Relaxed structures: Fm-3m BaSe(100) on Fm-3m Na2Se(110)

3 cells of BaSe(100) on 2 of Na2Se(110), with [011] along [1-10]; the film is strained by +1.9% and −3.9% in the plane and +0.5% along its normal. The learned potential PET-MAD placed the film on the substrate, for up to three pairs of terminations. DFT then relaxed up to 6 Å on each side of the interface, with the rest of the substrate held and the rest of the film rigid, and the same atoms of each slab alone.

The interface (18 Ba, 32 Na and 34 Se atoms), relaxed in r2SCAN+rVV10:
84
Lattice="4.7628 0 0 0 13.4711 0 0 0 50.4" pbc="T T F"
Na 0.004 1.824 7.15
Na 0.004 8.56 7.15
Se 2.386 3.365 7.157
Na 0.005 4.904 7.157
Se 2.386 10.101 7.157
Na 0.005 11.64 7.157
Se 4.762 0.001 9.397
Se 4.762 6.736 9.397
Na 2.381 1.697 9.485
Na 2.379 5.037 9.482
Na 2.381 8.433 9.485
Na 2.379 11.772 9.482
Na 0 1.684 11.847
Se 2.381 3.368 11.847
Na 0 5.052 11.847
Na 0 8.419 11.847
Se 2.381 10.103 11.847
Na 0 11.787 11.847
Se 0 0 14.228
Na 2.381 1.684 14.228
Na 2.381 5.052 14.228
Se 0 6.736 14.228
Na 2.381 8.419 14.228
Na 2.381 11.787 14.228
Na 0 1.684 16.61
Se 2.381 3.368 16.61
Na 0 5.052 16.61
Na 0 8.419 16.61
Se 2.381 10.103 16.61
Na 0 11.787 16.61
Se 0 0 18.991
Na 2.381 1.684 18.991
Na 2.381 5.052 18.991
Se 0 6.736 18.991
Na 2.381 8.419 18.991
Na 2.381 11.787 18.991
Na 0 8.459 21.293
Se 2.379 10.103 21.322
Na 4.76 11.749 21.295
Na 4.761 1.668 21.407
Na 4.758 5.056 21.404
Se 2.378 3.362 21.548
Se 4.757 6.868 23.613
Se 4.758 13.328 23.62
Na 2.374 8.5 23.72
Na 2.377 11.69 23.73
Na 2.376 1.426 23.871
Na 2.377 5.296 23.87
Se 2.374 10.086 26.398
Ba 4.755 7.767 26.683
Ba 4.755 12.403 26.687
Se 2.374 1.18 26.844
Se 2.374 5.516 26.839
Ba 4.755 3.347 26.865
Se 4.753 7.856 30.019
Ba 2.372 10.081 29.965
Se 4.753 12.306 30.02
Ba 2.372 1.09 30.071
Se 4.753 3.346 30.076
Ba 2.373 5.601 30.069
Se 2.371 1.097 33.351
Ba 4.753 3.342 33.351
Se 2.371 5.588 33.351
Ba 4.753 7.833 33.351
Se 2.371 10.078 33.351
Ba 4.753 12.323 33.351
Ba 2.371 1.097 36.674
Se 4.753 3.342 36.674
Ba 2.371 5.588 36.674
Se 4.753 7.833 36.674
Ba 2.371 10.078 36.674
Se 4.753 12.323 36.674
Se 2.374 1.104 39.997
Ba 4.755 3.348 40.002
Se 2.374 5.595 39.997
Ba 4.755 7.838 40.002
Se 2.374 10.085 39.997
Ba 4.755 12.329 40.002
Ba 2.374 1.103 43.244
Ba 2.374 5.593 43.244
Ba 2.374 10.084 43.244
Se 4.755 3.349 43.265
Se 4.755 7.839 43.265
Se 4.755 12.33 43.265

The strained slab of Fm-3m BaSe(100) alone (18 Ba and 18 Se atoms), relaxed in r2SCAN+rVV10:
36
Lattice="4.7628 0 0 0 13.4711 0 0 0 30.24" pbc="T T F"
Se 2.371 1.096 6.867
Ba 4.754 3.341 6.889
Se 2.371 5.587 6.866
Ba 4.75 7.831 6.887
Se 2.371 10.076 6.867
Ba 4.751 12.321 6.888
Ba 2.37 1.093 10.131
Se 4.751 3.341 10.137
Ba 2.369 5.585 10.132
Se 4.75 7.832 10.135
Ba 2.37 10.075 10.129
Se 4.752 12.321 10.139
Se 2.368 1.091 13.46
Ba 4.749 3.337 13.46
Se 2.368 5.582 13.46
Ba 4.749 7.827 13.46
Se 2.368 10.072 13.46
Ba 4.749 12.317 13.46
Ba 2.368 1.091 16.783
Se 4.749 3.337 16.783
Ba 2.368 5.582 16.783
Se 4.749 7.827 16.783
Ba 2.368 10.072 16.783
Se 4.749 12.317 16.783
Se 2.37 1.098 20.106
Ba 4.752 3.342 20.111
Se 2.37 5.589 20.106
Ba 4.752 7.833 20.111
Se 2.37 10.079 20.106
Ba 4.752 12.323 20.111
Ba 2.37 1.097 23.353
Se 4.752 3.343 23.374
Ba 2.37 5.588 23.353
Se 4.752 7.834 23.374
Ba 2.37 10.078 23.353
Se 4.752 12.324 23.374
